Relaxed structures from a DFT study of these cases:
- a Si dangling bond (backed by three O) with added H near the interface of SiO2 on Si(001) (model 4)
- a Si dangling bond (backed by three O) near the interface of SiO2 on Si(001) (model 4)

They can include metastable forms and reference structures, such as a clean host or a free molecule. Learned potentials proposed many of the starting structures, and made any amorphous part.

A periodic cell (H7O109Si165, charge +1), relaxed in r2SCAN:
281
Lattice="11.5491 0 0 0 11.5491 0 0.6552 -0.0234 34.7783" pbc="T T T"
Si 10.504 0.02 0.226
O 7.77 7.336 0.26
Si 6.17 11.213 0.35
O 9.954 1.517 0.531
Si 6.208 7.715 0.518
Si 1.323 -0.001 0.775
Si 1.345 3.952 0.78
O 6.249 1.198 0.901
Si 10.502 4.217 0.924
O 5.548 6.342 1.082
Si 1.495 7.698 1.063
Si 10.65 7.727 1.069
O 9.714 10.781 1.41
O 5.915 3.772 1.682
Si 1.876 1.953 2.017
Si 9.835 2.281 2.008
Si 6.003 9.544 2.006
Si 5.984 2.196 2.166
Si 1.997 5.719 2.227
Si 1.949 9.699 2.168
Si 5.853 5.301 2.288
Si 9.953 5.927 2.354
Si 9.878 9.465 2.37
Si 3.915 1.88 3.333
Si 4.014 9.597 3.348
Si 7.939 1.947 3.445
Si 0.096 1.926 3.535
Si 7.885 5.728 3.484
Si 7.837 9.511 3.511
Si 3.928 5.636 3.581
Si 0.208 9.631 3.739
Si 0.226 5.751 3.763
Si 3.986 7.67 4.793
Si 4.006 11.516 4.753
Si 7.891 11.525 4.786
Si 3.935 3.703 4.882
Si 7.909 3.818 4.878
Si 7.813 7.624 4.892
Si 0.154 0.049 4.968
Si 0.149 3.781 4.989
Si 0.194 7.693 5.047
Si 5.938 11.539 6.141
Si 5.921 3.784 6.182
Si 5.882 7.656 6.213
Si 2.135 11.531 6.236
Si 2.083 3.759 6.315
Si 9.768 3.809 6.308
Si 2.154 7.677 6.303
Si 9.745 7.657 6.271
Si 9.75 11.524 6.257
Si 5.917 9.609 7.541
Si 5.937 1.881 7.569
Si 9.757 1.882 7.642
Si 2.11 5.722 7.622
Si 5.9 5.716 7.557
Si 9.769 5.744 7.633
Si 2.112 9.615 7.628
Si 9.758 9.592 7.608
Si 2.106 1.857 7.663
Si 7.821 5.734 8.939
Si 7.824 9.581 8.939
Si 4.045 1.895 8.984
Si 7.829 1.889 8.978
Si 11.699 1.867 8.98
Si 4.027 5.717 8.979
Si 11.713 5.73 8.959
Si 4.043 9.606 8.98
Si 11.7 9.576 8.955
Si 7.84 3.834 10.32
Si 11.703 3.812 10.326
Si 4.03 7.649 10.323
Si 11.711 7.646 10.319
Si 7.834 7.653 10.304
Si 4.031 11.529 10.343
Si 7.831 11.497 10.302
Si 11.677 11.495 10.327
Si 4.031 3.812 10.361
Si 2.079 3.809 11.687
Si 5.957 3.836 11.729
Si 9.765 3.844 11.682
Si 2.096 7.622 11.672
Si 5.946 7.635 11.709
Si 9.769 7.643 11.66
Si 2.071 11.493 11.652
Si 5.955 11.524 11.71
Si 9.738 11.511 11.673
Si 2.044 1.864 13.003
Si 9.696 1.913 13.014
Si 2.097 9.559 12.991
Si 5.921 9.577 13.026
Si 9.767 9.573 13.001
Si 6.012 1.909 13.067
Si 2.095 5.716 13.083
Si 5.97 5.737 13.134
Si 9.772 5.755 13.083
Si 4.022 1.808 14.278
Si 11.617 1.89 14.326
Si 11.72 9.587 14.323
Si 11.703 5.767 14.447
Si 3.993 9.499 14.382
Si 7.85 9.605 14.36
Si 4.02 5.691 14.469
Si 7.898 5.77 14.54
Si 7.891 1.998 14.555
Si 3.977 3.658 15.679
Si 11.599 3.784 15.719
Si 4.054 11.45 15.65
Si 7.925 11.504 15.723
Si 11.693 11.514 15.653
Si 3.984 7.624 15.826
Si 11.708 7.743 15.773
Si 7.828 7.766 15.809
Si 8.002 3.939 16.079
Si 2.106 0.282 16.89
Si 2.012 3.365 16.858
Si 5.987 0.041 17.012
Si 9.776 8.133 17.08
Si 9.84 11.256 17.081
O 6.78 4.003 17.202
Si 5.914 7.6 17.178
Si 2.042 7.709 17.178
O 2.042 1.827 17.422
Si 5.43 3.112 17.429
Si 9.964 3.962 17.422
O 5.947 1.581 17.507
O 9.832 9.695 17.597
H 5.956 6.252 17.798
O 1.964 4.329 18.152
O 2.157 10.888 18.194
O 6.078 10.638 18.335
O 9.91 0.711 18.363
O 9.749 7.198 18.411
Si 1.861 5.878 18.6
O 4.621 3.302 18.817
Si 2.44 9.416 18.807
Si 5.598 9.176 18.88
Si 9.847 2.219 19.002
Si 10.358 5.793 18.979
O 4.008 9.255 19.169
O 0.393 6.01 19.283
O 3.134 6.1 19.551
O 8.437 2.373 19.782
O 11.048 2.476 20.069
O 1.639 9.445 20.21
O 6.339 8.815 20.277
H 10.172 9.613 20.322
Si 4.577 2.804 20.372
O 9.652 5.532 20.408
O 6.039 2.26 20.733
O 5.434 6.379 20.703
O 0.909 0.442 20.775
O 3.612 1.581 20.822
Si 3.969 5.726 20.873
Si 7.563 2.428 21.144
O 4.131 4.142 21.158
Si 6.332 7.573 21.334
Si 11.709 1.748 21.363
Si 1.382 10.555 21.38
O 7.834 7.063 21.528
Si 9.303 6.434 21.724
Si 10.35 9.255 21.733
O 7.717 3.836 21.93
O 10.369 7.633 21.898
O 3.111 6.361 22.063
O 8.015 1.276 22.186
O 1.021 2.823 22.227
O 2.743 10.941 22.173
Si 3.634 0.765 22.272
O 11.761 9.882 22.281
O 10.601 1.138 22.353
H 4.997 0.376 22.624
O 9.085 9.861 22.55
O 5.684 7.98 22.75
O 9.341 5.485 23.041
Si 9.276 1.386 23.218
Si 8.439 4.172 23.346
O 3.052 1.774 23.411
Si 1.928 2.928 23.593
Si 2.849 5.991 23.606
O 9.312 2.892 23.822
O 2.57 4.405 23.763
O 1.552 6.864 24.037
Si 8.739 10.249 24.081
O 9.174 0.248 24.347
Si 5.396 7.548 24.284
O 7.155 10.156 24.341
O 4.202 6.454 24.391
O 7.339 4.453 24.491
O 1.055 2.646 24.934
O 6.759 6.941 24.933
O 9.552 9.219 25.005
O 5.038 8.873 25.142
Si 0.918 7.072 25.502
Si 7.239 5.574 25.647
Si 6.119 10.011 25.573
O 11.171 6.114 25.724
O 11.969 8.59 25.822
O 5.233 2.423 25.905
O 5.309 11.376 25.855
H 5.462 3.303 26.23
Si 10.472 9.042 26.315
O 8.658 5.676 26.389
Si 0.945 2.311 26.511
O 2.113 6.577 26.474
Si 5.516 1.124 26.806
O 11.278 1.284 26.768
O 6.131 5.131 26.756
Si 10.059 6.253 26.908
O 6.996 9.56 26.873
O 2.299 1.591 27.005
O 10.397 10.404 27.138
O 9.899 7.834 27.239
O 7.028 1.053 27.373
O 0.724 3.628 27.422
Si 10.664 0.26 27.853
O 2.721 10.703 27.926
Si 2.609 6.607 28.002
O 4.546 1.045 28.125
Si 5.737 5.933 28.129
O 4.145 6.15 28.125
Si 2.961 0.741 28.196
O 10.587 5.46 28.214
O 6.59 7.304 28.188
Si 6.461 8.914 28.262
O 4.886 9.244 28.251
O 9.359 0.959 28.474
O 2.462 8.132 28.5
Si 11.931 4.649 28.627
Si 7.833 1.359 28.729
Si 3.367 9.442 28.697
O 1.646 5.641 28.863
O 7.643 2.925 29.085
O 11.644 11.462 29.087
O 6.151 5.054 29.395
O 7.25 9.557 29.52
O 2.312 1.11 29.657
O 7.267 0.559 30.011
O 11.678 3.915 30.036
Si 6.749 3.766 30.127
Si 0.954 0.47 30.323
O 3.427 9.745 30.269
O 5.471 2.948 30.726
Si 7.303 10.658 30.71
O 11.609 1.551 31.122
H 8.812 6.754 31.07
H 7.677 7.187 31.151
O 6.705 7.527 31.312
Si 11.675 3.131 31.436
O 7.683 4.192 31.383
O 1.318 10.822 31.361
Si 2.534 9.783 31.592
O 8.665 10.592 31.612
O 6.029 10.564 31.703
O 1.994 8.313 32.032
Si 5.02 2.637 32.249
O 4.333 7.104 32.249
O 1.455 3.303 32.329
O 4.511 1.121 32.374
O 10.463 3.646 32.37
Si 5.906 7.05 32.612
O 3.583 10.26 32.727
Si 4.931 11.146 32.726
O 3.921 3.703 32.765
O 2.164 5.743 32.825
Si 7.205 4.233 32.935
Si 2.851 7.208 32.86
O 6.325 5.571 33.131
Si 9.21 10.325 33.107
O 6.306 2.91 33.209
Si 2.458 4.187 33.215
O 9.533 8.739 33.164
O 10.101 6.133 33.288
O 10.6 11.079 33.544
Si 10.023 4.528 33.652
O 8.46 4.195 33.941
O 6.148 8.05 33.891
Si 9.776 7.483 34.139
O 8.097 10.806 34.195
O 5.476 11.105 34.246
H 2.76 0.034 34.311
O 2.919 7.683 34.404

A periodic cell (H7O109Si165, charge -1), relaxed in r2SCAN:
281
Lattice="11.5491 0 0 0 11.5491 0 0.6552 -0.0234 34.7783" pbc="T T T"
O 7.816 7.4 0.254
Si 10.637 0.084 0.36
Si 6.204 11.218 0.445
O 10.066 1.595 0.548
Si 6.25 7.751 0.513
Si 1.44 0.029 0.817
Si 1.343 3.983 0.781
O 6.186 1.225 0.94
Si 10.499 4.294 0.92
Si 1.522 7.747 1.05
Si 10.668 7.838 1.011
O 5.6 6.367 1.065
O 5.937 3.808 1.697
O 9.899 10.97 1.652
Si 1.922 2.001 2.035
Si 9.875 2.347 2.024
Si 6.006 9.542 2.06
Si 5.992 2.238 2.201
Si 2.01 5.761 2.213
Si 1.986 9.714 2.209
Si 5.886 5.344 2.291
Si 9.986 6.028 2.33
Si 9.939 9.52 2.416
Si 3.939 1.931 3.372
Si 7.968 1.981 3.442
Si 4.034 9.607 3.398
Si 0.127 1.961 3.542
Si 7.92 5.773 3.474
Si 7.869 9.533 3.52
Si 3.95 5.675 3.57
Si 0.243 5.796 3.752
Si 0.252 9.625 3.791
Si 4.024 0.001 4.772
Si 7.917 0.002 4.786
Si 4.006 7.686 4.824
Si 3.954 3.759 4.899
Si 7.943 3.856 4.871
Si 7.851 7.649 4.904
Si 0.181 0.071 4.972
Si 0.176 3.82 4.984
Si 0.245 7.695 5.088
Si 5.964 0.022 6.148
Si 5.953 3.826 6.18
Si 5.914 7.68 6.223
Si 2.152 0.015 6.252
Si 9.773 0.003 6.26
Si 2.1 3.798 6.324
Si 9.796 3.839 6.306
Si 2.188 7.693 6.345
Si 9.778 7.678 6.285
Si 5.94 9.636 7.546
Si 5.962 1.918 7.568
Si 9.778 1.909 7.642
Si 5.93 5.743 7.57
Si 9.795 5.763 7.643
Si 2.139 9.646 7.647
Si 9.781 9.614 7.612
Si 2.128 1.894 7.673
Si 2.138 5.741 7.655
Si 7.845 9.607 8.944
Si 4.069 1.925 8.99
Si 7.852 1.918 8.982
Si 11.717 1.894 8.988
Si 4.057 5.735 8.998
Si 0.184 5.753 8.978
Si 7.847 5.758 8.951
Si 0.17 9.604 8.967
Si 4.067 9.636 8.995
Si 11.72 3.832 10.341
Si 7.859 3.857 10.331
Si 4.055 7.673 10.335
Si 7.853 7.677 10.312
Si 11.729 7.67 10.333
Si 7.847 11.52 10.306
Si 11.694 11.521 10.337
Si 4.058 0.013 10.355
Si 4.06 3.834 10.379
Si 5.978 0 11.72
Si 2.1 3.825 11.697
Si 5.984 3.854 11.745
Si 9.78 3.862 11.694
Si 2.115 7.645 11.681
Si 5.966 7.659 11.72
Si 9.783 7.669 11.671
Si 2.09 11.518 11.657
Si 9.749 11.534 11.679
Si 2.064 1.882 13.017
Si 9.713 1.929 13.024
Si 2.111 9.582 12.998
Si 5.937 9.601 13.037
Si 9.778 9.596 13.012
Si 6.035 1.929 13.085
Si 2.109 5.733 13.088
Si 5.989 5.758 13.142
Si 9.786 5.775 13.091
Si 4.043 1.82 14.284
Si 11.631 1.903 14.328
Si 11.731 9.607 14.324
Si 11.715 5.781 14.45
Si 4.006 9.523 14.383
Si 7.86 9.629 14.369
Si 4.036 5.704 14.469
Si 7.91 2.013 14.57
Si 7.911 5.791 14.55
Si 3.987 3.673 15.683
Si 11.619 3.794 15.723
Si 4.063 11.466 15.667
Si 7.938 11.519 15.747
Si 11.708 11.529 15.664
Si 3.988 7.64 15.815
Si 7.84 7.788 15.816
Si 11.707 7.759 15.77
Si 8.017 3.955 16.081
Si 2.115 0.296 16.891
Si 2.025 3.373 16.86
Si 5.992 0.055 17.015
Si 9.783 8.148 17.086
Si 9.857 11.264 17.079
O 6.796 4.016 17.211
Si 5.913 7.617 17.164
Si 2.045 7.718 17.163
O 2.055 1.839 17.44
Si 5.445 3.126 17.42
Si 9.974 3.972 17.419
O 5.956 1.594 17.527
O 9.852 9.706 17.616
H 5.951 6.277 17.803
O 1.968 4.336 18.16
O 2.153 10.902 18.203
O 6.067 10.653 18.349
O 9.935 0.716 18.371
O 9.752 7.208 18.419
Si 1.859 5.889 18.586
O 4.634 3.324 18.813
Si 2.431 9.421 18.792
Si 5.583 9.184 18.864
Si 9.841 2.225 18.992
Si 10.362 5.799 18.973
O 3.995 9.262 19.179
O 0.397 6.022 19.284
O 3.128 6.115 19.543
O 8.41 2.357 19.748
O 11.007 2.484 20.102
O 1.609 9.435 20.19
O 6.322 8.793 20.257
H 10.126 9.618 20.349
Si 4.563 2.797 20.351
O 9.659 5.536 20.408
O 6.018 2.251 20.74
O 5.417 6.34 20.7
O 0.863 0.429 20.772
O 3.6 1.562 20.778
Si 3.942 5.707 20.866
Si 7.551 2.419 21.115
O 4.091 4.12 21.149
Si 6.309 7.55 21.306
Si 11.683 1.741 21.375
Si 1.356 10.543 21.359
O 7.816 7.054 21.508
Si 9.285 6.431 21.717
Si 10.326 9.254 21.755
O 7.716 3.834 21.884
O 10.344 7.633 21.917
O 3.066 6.33 22.053
O 2.725 10.929 22.137
Si 3.635 0.74 22.224
O 8.011 1.276 22.166
O 1.03 2.799 22.221
O 11.75 9.87 22.279
O 10.593 1.15 22.398
H 4.997 0.332 22.556
O 9.079 9.861 22.596
O 5.643 7.957 22.71
O 9.302 5.486 23.038
Si 9.246 1.396 23.228
Si 8.387 4.178 23.321
O 3.082 1.751 23.375
Si 1.943 2.886 23.583
Si 2.793 5.961 23.596
O 9.252 2.904 23.83
O 2.567 4.369 23.764
O 1.458 6.78 24.019
Si 8.703 10.261 24.118
Si 5.325 7.559 24.245
O 7.119 10.159 24.345
O 9.127 0.267 24.363
O 7.234 4.463 24.41
O 4.126 6.474 24.377
O 1.077 2.568 24.916
O 6.669 6.944 24.922
O 4.953 8.915 25.03
O 9.501 9.252 25.071
Si 0.815 6.965 25.488
Si 6.03 10.024 25.539
Si 7.106 5.545 25.604
O 11.055 6.02 25.696
O 11.888 8.485 25.824
O 5.242 11.406 25.781
O 5.087 2.426 25.991
H 5.369 3.298 26.295
O 8.521 5.608 26.362
Si 10.416 8.968 26.365
Si 0.953 2.214 26.491
O 2.008 6.453 26.452
O 11.411 1.05 26.699
O 5.957 5.073 26.656
Si 5.453 1.094 26.814
Si 9.935 6.158 26.88
O 6.826 9.544 26.873
O 2.35 1.632 27.04
O 9.803 7.735 27.222
O 6.981 1.066 27.318
O 10.414 10.271 27.276
O 0.563 3.509 27.373
Si 10.682 0.191 27.861
O 4.555 9.045 27.886
O 2.509 10.676 27.927
Si 2.453 6.511 28.001
O 4.516 0.869 28.14
Si 5.583 5.835 28.066
O 6.375 7.231 28.069
Si 2.913 0.685 28.215
O 10.441 5.336 28.175
O 3.983 6.028 28.16
Si 6.143 8.843 28.181
O 9.378 1.025 28.255
O 2.22 8.037 28.483
Si 11.783 4.521 28.591
Si 3.16 9.349 28.593
Si 7.844 1.254 28.672
O 1.483 5.526 28.832
O 7.63 2.791 29.145
O 11.561 11.498 29.19
O 6.108 4.932 29.268
O 6.59 9.394 29.583
O 2.282 1.098 29.666
O 7.42 0.265 29.835
O 11.543 3.769 29.986
Si 6.732 3.713 30.105
O 3.413 9.635 30.152
Si 0.952 0.456 30.39
H 8.652 9.466 30.42
O 5.455 2.927 30.738
H 6.744 8.042 30.686
Si 7.581 10.441 30.723
O 11.666 1.52 31.269
O 7.654 4.239 31.333
O 6.917 7.335 31.342
O 1.404 10.793 31.368
Si 11.659 3.122 31.456
Si 2.628 9.749 31.548
O 6.278 10.409 31.785
O 8.681 11.128 31.942
O 2.048 8.304 32.032
O 1.475 3.428 32.239
O 4.405 7.191 32.206
O 4.699 1.008 32.339
Si 5.082 2.555 32.27
O 10.475 3.692 32.388
Si 5.969 7.062 32.592
O 3.738 10.2 32.626
Si 5.133 11.03 32.694
O 3.925 3.528 32.84
O 2.33 5.746 32.848
Si 7.208 4.264 32.897
Si 2.943 7.238 32.87
O 6.272 5.559 33.121
O 9.492 8.858 33.126
O 6.372 2.907 33.194
Si 2.503 4.172 33.221
O 10.105 6.217 33.248
Si 9.267 10.482 33.256
Si 10.03 4.618 33.642
O 10.744 11.03 33.737
O 8.464 4.286 33.902
O 6.211 8.06 33.868
Si 9.786 7.59 34.079
H 2.879 0.003 34.345
O 5.582 11.028 34.254
O 2.993 7.732 34.409
O 8.259 10.8 34.517

A periodic cell (H7O109Si165, charge -1), relaxed in r2SCAN:
281
Lattice="11.5491 0 0 0 11.5491 0 0.6552 -0.0234 34.7783" pbc="T T T"
Si 10.502 0.005 0.266
O 7.765 7.309 0.284
Si 6.161 11.173 0.41
O 9.937 1.5 0.54
Si 6.207 7.699 0.54
Si 1.319 3.956 0.78
Si 1.316 11.537 0.8
O 6.208 1.173 0.918
Si 10.469 4.204 0.895
O 5.533 6.328 1.09
Si 1.489 7.696 1.06
Si 10.645 7.719 1.076
O 9.712 10.778 1.456
O 5.911 3.76 1.685
Si 1.866 1.955 2.014
Si 9.822 2.277 2.012
Si 6.009 9.51 2.055
Si 5.966 2.185 2.18
Si 1.983 5.717 2.226
Si 1.943 9.686 2.182
Si 5.845 5.288 2.297
Si 9.949 5.905 2.346
Si 9.884 9.445 2.394
Si 3.901 1.878 3.34
Si 7.927 1.936 3.446
Si 4.006 9.583 3.368
Si 0.085 1.921 3.532
Si 7.878 5.717 3.481
Si 7.845 9.49 3.541
Si 3.918 5.624 3.581
Si 0.213 5.744 3.761
Si 0.206 9.619 3.758
Si 3.977 7.656 4.802
Si 3.996 11.513 4.76
Si 7.889 11.513 4.794
Si 3.92 3.7 4.89
Si 7.905 3.808 4.879
Si 7.817 7.599 4.908
Si 0.154 0.042 4.971
Si 0.144 3.772 4.989
Si 0.197 7.675 5.057
Si 5.932 11.534 6.145
Si 5.915 3.78 6.18
Si 5.877 7.644 6.217
Si 2.127 11.53 6.246
Si 2.072 3.749 6.321
Si 9.764 3.801 6.308
Si 9.748 7.645 6.281
Si 2.148 7.667 6.316
Si 9.749 11.52 6.263
Si 5.912 9.6 7.542
Si 5.934 1.879 7.571
Si 9.753 1.875 7.646
Si 2.109 5.711 7.632
Si 5.896 5.707 7.562
Si 9.769 5.731 7.639
Si 2.112 9.61 7.636
Si 9.756 9.581 7.611
Si 2.104 1.854 7.675
Si 7.819 5.729 8.942
Si 7.819 9.578 8.94
Si 4.043 1.892 8.992
Si 7.827 1.887 8.982
Si 11.695 1.862 8.989
Si 4.024 5.707 8.987
Si 11.711 5.724 8.969
Si 4.039 9.604 8.988
Si 11.696 9.574 8.962
Si 7.837 3.831 10.326
Si 11.702 3.806 10.337
Si 4.031 7.644 10.328
Si 7.83 7.647 10.306
Si 11.709 7.64 10.327
Si 7.826 11.489 10.305
Si 11.674 11.489 10.336
Si 4.036 3.808 10.372
Si 4.036 11.529 10.352
Si 2.081 3.802 11.695
Si 5.961 3.833 11.738
Si 9.762 3.84 11.688
Si 2.095 7.62 11.678
Si 5.943 7.634 11.713
Si 9.763 7.644 11.665
Si 2.071 11.492 11.656
Si 5.956 11.523 11.717
Si 9.73 11.508 11.676
Si 2.049 1.859 13.014
Si 9.699 1.907 13.018
Si 2.097 9.558 12.997
Si 5.92 9.576 13.033
Si 9.762 9.57 13.009
Si 6.016 1.907 13.077
Si 2.095 5.712 13.088
Si 5.97 5.737 13.138
Si 9.772 5.753 13.088
Si 4.029 1.802 14.281
Si 11.617 1.885 14.324
Si 11.717 9.587 14.32
Si 11.703 5.764 14.448
Si 3.993 9.502 14.383
Si 7.843 9.607 14.364
Si 4.022 5.688 14.472
Si 7.895 5.773 14.542
Si 7.895 1.997 14.559
Si 3.978 3.654 15.681
Si 11.608 3.777 15.718
Si 4.052 11.448 15.663
Si 7.924 11.505 15.733
Si 11.696 11.511 15.659
Si 3.984 7.625 15.823
Si 11.705 7.744 15.77
Si 7.83 7.767 15.811
Si 8.005 3.939 16.073
Si 2.105 0.279 16.888
Si 2.015 3.358 16.857
Si 5.985 0.043 17.01
Si 9.777 8.134 17.075
Si 9.841 11.252 17.069
O 6.787 4 17.203
Si 5.913 7.599 17.172
Si 2.042 7.711 17.169
O 2.043 1.823 17.433
Si 5.434 3.114 17.425
Si 9.964 3.962 17.409
O 5.94 1.581 17.523
O 9.835 9.694 17.601
H 5.951 6.255 17.801
O 1.968 4.324 18.153
O 2.15 10.886 18.198
O 6.079 10.64 18.337
O 9.913 0.707 18.356
O 9.754 7.197 18.408
Si 1.865 5.877 18.584
O 4.632 3.323 18.818
Si 2.442 9.414 18.804
Si 5.6 9.175 18.872
Si 9.83 2.216 18.981
Si 10.364 5.79 18.964
O 4.01 9.255 19.168
O 0.399 6.009 19.274
O 3.143 6.108 19.528
O 8.409 2.356 19.748
O 11.015 2.477 20.067
O 1.649 9.445 20.215
O 6.342 8.81 20.267
H 10.152 9.639 20.322
Si 4.57 2.821 20.367
O 9.66 5.528 20.393
O 0.897 0.442 20.745
O 5.426 6.378 20.707
O 3.604 1.592 20.804
O 6.027 2.28 20.75
Si 3.954 5.739 20.867
Si 7.562 2.432 21.125
O 4.106 4.153 21.155
Si 11.689 1.739 21.346
Si 6.333 7.571 21.329
Si 1.374 10.564 21.369
O 7.835 7.052 21.508
Si 9.308 6.433 21.706
Si 10.338 9.265 21.727
O 7.754 3.841 21.893
O 10.366 7.642 21.869
O 3.073 6.38 22.034
O 8.013 1.277 22.165
O 0.997 2.818 22.205
O 2.72 10.976 22.177
Si 3.622 0.794 22.263
O 10.596 1.104 22.337
O 11.752 9.891 22.269
H 4.98 0.395 22.621
O 9.075 9.857 22.558
O 5.693 7.991 22.741
O 9.363 5.485 23.02
Si 9.273 1.379 23.2
Si 8.46 4.171 23.322
O 3.056 1.828 23.387
Si 1.901 2.955 23.571
Si 2.829 6.031 23.59
O 2.491 4.451 23.738
O 9.341 2.889 23.784
O 1.578 6.965 24.029
Si 8.752 10.239 24.099
O 9.152 0.254 24.338
O 4.224 6.421 24.329
Si 5.421 7.511 24.273
O 7.347 4.427 24.448
O 7.185 10.098 24.401
O 1.036 2.633 24.904
O 6.802 6.912 24.873
O 9.631 9.244 24.994
O 5.044 8.822 25.144
Si 0.974 7.134 25.523
Si 7.256 5.54 25.626
Si 6.135 9.929 25.624
O 11.229 6.168 25.702
O 12.005 8.641 25.9
O 5.343 11.312 25.883
O 5.36 2.363 25.968
H 5.526 3.252 26.315
O 8.735 5.659 26.264
O 2.192 6.608 26.428
Si 10.482 9.062 26.352
Si 0.951 2.297 26.485
O 11.317 1.232 26.744
O 6.134 5.141 26.697
Si 5.541 1.042 26.861
Si 10.091 6.256 26.871
O 6.995 9.403 26.911
O 2.324 1.602 26.961
O 9.888 7.832 27.225
O 10.313 10.419 27.185
O 0.714 3.605 27.392
O 7.02 0.865 27.489
Si 10.632 0.29 27.862
Si 2.803 6.577 27.932
O 2.597 10.709 27.935
O 4.33 6.208 27.959
O 4.515 0.991 28.135
Si 2.923 0.737 28.177
O 10.677 5.497 28.177
O 4.856 9.494 28.192
Si 6.005 5.822 28.27
O 9.377 1.119 28.438
Si 6.378 8.986 28.36
H 7.478 5.518 28.505
O 2.546 8.095 28.472
Si 12.023 4.677 28.581
O 6.38 7.429 28.685
Si 3.334 9.468 28.67
Si 7.83 1.402 28.768
O 1.793 5.595 28.765
O 7.434 2.945 29.019
O 11.576 11.468 29.119
O 5.566 4.83 29.538
O 2.264 1.139 29.624
O 7.172 9.72 29.57
O 11.76 3.964 30.009
O 7.427 0.674 30.146
Si 6.513 3.685 30.133
Si 0.927 0.491 30.32
O 3.401 9.756 30.253
H 6.762 7.363 30.53
O 5.432 2.665 30.823
Si 7.309 10.761 30.791
O 11.599 1.591 31.108
O 7.508 4.179 31.335
Si 11.686 3.175 31.402
O 1.32 10.854 31.365
O 6.87 7.581 31.471
Si 2.521 9.79 31.581
O 8.661 10.588 31.681
O 6.016 10.718 31.764
O 1.974 8.319 32.018
O 4.336 7.143 32.24
O 1.431 3.324 32.349
O 10.445 3.694 32.297
Si 4.968 2.585 32.358
O 4.389 1.118 32.647
Si 5.903 7.064 32.633
O 3.575 10.216 32.732
O 3.904 3.729 32.771
O 2.161 5.763 32.82
Si 2.848 7.227 32.849
Si 4.89 11.14 32.83
Si 7.138 4.235 32.912
Si 2.442 4.209 33.223
O 6.268 5.574 33.151
O 9.524 8.727 33.201
Si 9.206 10.309 33.166
O 6.261 2.921 33.288
O 10.084 6.137 33.278
Si 9.999 4.53 33.608
O 10.605 11.052 33.587
O 8.435 4.198 33.867
O 6.154 8.053 33.914
Si 9.773 7.465 34.161
H 2.724 0.006 34.319
O 8.094 10.791 34.254
O 5.454 10.99 34.335
O 2.91 7.699 34.396
